Relaxed structures from a DFT study of gaseous SiI(NMe2)2; name: bis(dimethylamido)iodosilicon

They can include metastable forms and fragments. An ion may have rearranged or come apart. Learned potentials proposed many of the starting structures.

The neutral form of SiI(NMe2)2 (4 C, 12 H, 1 I, 2 N and 1 Si atoms, doublet), relaxed in ωB97X-D3(BJ):
20
pbc="F F F"
Si -1.094 -0.352 0.328
I -2.144 0.739 2.3
C -1.744 1.221 -1.836
N -0.723 0.799 -0.888
C 0.359 1.763 -0.743
H -1.315 1.332 -2.847
H -2.548 0.471 -1.889
H -2.196 2.189 -1.547
H -0.025 2.754 -0.437
H 1.072 1.426 0.022
H 0.904 1.886 -1.696
C 0.572 -1.713 2.133
N 0.379 -1.073 0.842
C 1.438 -1.387 -0.108
H -0.256 -1.474 2.813
H 0.637 -2.812 2.032
H 1.509 -1.358 2.6
H 1.55 -2.479 -0.237
H 1.219 -0.944 -1.089
H 2.406 -0.987 0.246

The cation of SiI(NMe2)2 (4 C, 12 H, 1 I, 2 N and 1 Si atoms, charge +1, singlet), relaxed in ωB97X-D3(BJ):
20
pbc="F F F"
Si -0.862 -0.149 0.434
I -2.924 -0.504 1.471
C -1.904 1.513 -1.499
N -0.745 1.002 -0.747
C 0.52 1.658 -1.124
H -1.748 1.343 -2.576
H -2.825 1.001 -1.196
H -2.021 2.592 -1.318
H 0.382 2.749 -1.076
H 1.326 1.387 -0.432
H 0.809 1.381 -2.149
C 0.521 -1.754 2.194
N 0.441 -1.055 0.9
C 1.621 -1.286 0.048
H -0.37 -1.556 2.803
H 0.602 -2.839 2.027
H 1.407 -1.407 2.747
H 1.801 -2.37 -0.023
H 1.456 -0.902 -0.966
H 2.512 -0.806 0.481

The anion of SiI(NMe2)2 (4 C, 12 H, 1 I, 2 N and 1 Si atoms, charge -1, singlet), relaxed in ωB97X-D3(BJ):
20
pbc="F F F"
Si -1.186 -0.644 -0.072
I -1.949 1.126 2.108
C 0.244 1.768 -0.694
N -0.527 0.621 -1.121
C -1.257 0.896 -2.34
H -0.388 2.678 -0.646
H 0.645 1.62 0.316
H 1.087 1.978 -1.387
H -0.571 1.069 -3.194
H -1.905 0.042 -2.594
H -1.903 1.796 -2.249
C 0.018 -2.053 1.92
N 0.257 -1.264 0.732
C 1.616 -0.795 0.642
H -1.021 -2.422 1.919
H 0.699 -2.929 1.965
H 0.149 -1.461 2.849
H 2.325 -1.641 0.754
H 1.796 -0.334 -0.339
H 1.871 -0.051 1.43
